Relaxed crystal structures

Sn4TeSe3 (P213), relaxed in r2SCAN+rVV10:
{"group": "P2_13", "cell": {"a": 12.325}, "sites": [["Sn", "4a", 0.9756, 0.9756, 0.9756], ["Sn", "4a", 0.5248, 0.5248, 0.5248], ["Sn", "12b", 0.2217, 0.223, 0.9662], ["Sn", "12b", 0.2889, 0.2764, 0.4804], ["Te", "4a", 0.2028, 0.2028, 0.2028], ["Te", "4a", 0.797, 0.797, 0.797], ["Se", "12b", 0.1979, 0.9444, 1.0002], ["Se", "12b", 0.197, 0.4445, -0.0026]]}

Cu2TeSe2 (C2), relaxed in r2SCAN+rVV10:
{"group": "C2", "cell": {"a": 11.348, "b": 4.555, "c": 4.107, "beta": 84.03}, "sites": [["Te", "2a", 0, 0, 0], ["Se", "4c", 0.1545, 0.6063, 0.7096], ["Cu", "4c", 0.1619, 0.3297, 0.2025]]}

TeSe3 (P3121), relaxed in r2SCAN+rVV10:
{"group": "P3_121", "cell": {"a": 8.759, "c": 5.194}, "sites": [["Te", "3a", 0.1427, 0, "1/3"], ["Se", "3a", 0.6298, 0, "1/3"], ["Se", "6c", 0.519, 0.1116, 0.6713]]}

TeSe2 (C2), relaxed in r2SCAN:
{"group": "C2", "cell": {"a": 7.986, "b": 4.412, "c": 5.295, "beta": 88.83}, "sites": [["Te", "2a", 0, 0.25, 0], ["Se", "4c", 0.11, 0.8849, 0.3409]]}

TeSe5 (C2), relaxed in r2SCAN+rVV10:
{"group": "C2", "cell": {"a": 7.554, "b": 4.281, "c": 10.375, "beta": 89.33}, "sites": [["Te", "2a", 0, 0.25, 0], ["Se", "4c", 0.1147, 0.8667, 0.1761], ["Se", "4c", 0.8855, 0.863, 0.3391], ["Se", "2b", 0, 0.2017, 0.5]]}
